Relaxed surfaces of Hf3Ag4Ga4 (Immm)

Miller indices refer to the conventional cell with roughly a = 4.1 Å, b = 6.8 Å, c = 13.9 Å. A slab's termination, or an adsorbate's site, needn't be the most stable one. Unless it was free, the lattice is the bulk crystal's, which may come from another functional.

A (010) slab (12 Ag, 12 Ga and 9 Hf atoms), relaxed in r2SCAN:
33
Lattice="4.147 0 0 0 13.7485 0 0 0 24.6724" pbc="T T F"
Ag 0 5.501 7.591
Ag 0 8.248 7.591
Ga 2.074 0 7.844
Ga 2.074 3.81 8.437
Ga 2.074 9.939 8.437
Hf 0 1.518 9.089
Hf 0 12.231 9.089
Hf 2.074 6.874 9.192
Ag 0 4.438 10.141
Ag 0 9.31 10.141
Ga 2.074 0 10.457
Ag 2.074 2.555 10.876
Ag 2.074 11.194 10.876
Ga 0 6.874 11.07
Hf 0 0 12.336
Ga 0 2.995 12.336
Hf 2.074 5.298 12.336
Hf 2.074 8.45 12.336
Ga 0 10.754 12.336
Ga 0 6.874 13.602
Ag 2.074 2.555 13.796
Ag 2.074 11.194 13.796
Ga 2.074 0 14.216
Ag 0 4.438 14.531
Ag 0 9.31 14.531
Hf 2.074 6.874 15.48
Hf 0 1.518 15.584
Hf 0 12.231 15.584
Ga 2.074 3.81 16.236
Ga 2.074 9.939 16.236
Ga 2.074 0 16.828
Ag 0 5.501 17.082
Ag 0 8.248 17.082

A (011) slab (16 Ag, 16 Ga and 12 Hf atoms), relaxed in r2SCAN with the first 14 atoms held:
44
Lattice="7.9633 0 0 -2.1597 8.008 0 0 0 27.3158" pbc="T T F"
Ga 1.515 2.556 11.749
Ga 0.435 6.56 11.749
Ga 5.514 1.487 12.342
Ga 4.434 5.491 12.342
Ag -0.224 2.087 13.482
Ag -1.303 6.091 13.482
Hf 2.978 0.803 13.658
Hf 1.899 4.807 13.658
Ag 5.101 3.523 13.834
Ag 4.021 7.527 13.834
Ga 0.443 0.12 14.973
Ga -0.637 4.124 14.973
Ga 3.362 3.054 15.567
Ga 2.282 7.058 15.567
Ag 2.002 1.946 7.507
Ag 0.625 7.185 7.598
Hf 5.752 7.985 8.248
Ga 3.075 7.25 8.508
Ga 3.925 3.241 8.653
Ga 0.294 2.404 9.45
Ga -0.74 6.056 9.481
Ag 5.788 1.597 9.662
Ag 4.716 5.526 9.668
Hf 2.818 0.743 9.928
Hf 1.792 4.812 9.945
Ag 2.856 7.223 11.246
Hf 0.102 0.024 11.306
Ag 3.939 3.203 11.276
Hf -0.964 4.024 11.368
Hf 5.841 1.587 15.948
Ag 0.938 2.407 16.04
Hf 4.775 5.586 16.01
Ag -0.139 6.396 16.07
Hf 3.085 0.799 17.371
Hf 2.059 4.867 17.387
Ag 0.161 0.085 17.648
Ag -0.911 4.013 17.654
Ga 3.457 7.562 17.835
Ga 4.583 3.207 17.866
Ga 0.952 2.37 18.663
Ga -0.358 6.369 18.808
Hf 4.929 5.633 19.068
Ag 2.092 6.433 19.718
Ag 2.876 3.664 19.809

A (121) slab (16 Ag, 16 Ga and 12 Hf atoms), relaxed in r2SCAN with the first 22 atoms held:
44
Lattice="7.9633 0 0 -2.8252 9.4778 0 0 0 24.2051" pbc="T T F"
Ag 5.841 1.953 10.101
Ga 6.508 4.418 10.246
Ga 2.543 5.617 10.489
Hf 2.263 8.534 10.498
Ag 0.162 6.368 10.599
Hf 1.08 3.044 10.802
Ag -0.827 9.197 11.005
Ga 7.58 0.471 11.114
Hf 5.034 7.031 11.106
Ga 3.615 1.669 11.358
Ag 4.282 4.134 11.502
Ag -1.042 4.997 12.703
Ga -0.376 7.462 12.848
Hf 6.168 2.1 13.1
Ga 3.623 8.66 13.091
Ag 1.242 9.411 13.201
Hf 2.16 6.087 13.403
Ag 3.077 2.763 13.606
Hf 0.976 0.597 13.707
Ga 0.696 3.514 13.716
Ga 4.695 4.713 13.959
Ag 5.362 7.178 14.104
Ga 5.439 1.463 7.51
Ag 2.083 8.467 7.57
Ga 1.482 2.698 7.93
Ag -0.955 3.376 7.895
Hf 1.132 5.397 8.157
Ag 6.102 6.04 8.197
Ga 3.697 6.756 8.448
Ga -0.33 8.009 8.484
Hf 5.075 9.422 8.534
Hf 3.934 3.901 8.638
Ag 3.157 1.014 8.754
Ag 0.083 8.117 15.451
Hf -0.694 5.23 15.567
Ga 3.569 1.122 15.721
Hf 3.302 9.187 15.671
Ga -0.458 2.376 15.758
Ag 5.1 3.091 16.008
Hf 2.108 3.734 16.049
Ag 4.195 5.755 16.31
Ga 1.757 6.433 16.275
Ag 1.157 0.664 16.635
Ga -2.2 7.668 16.695
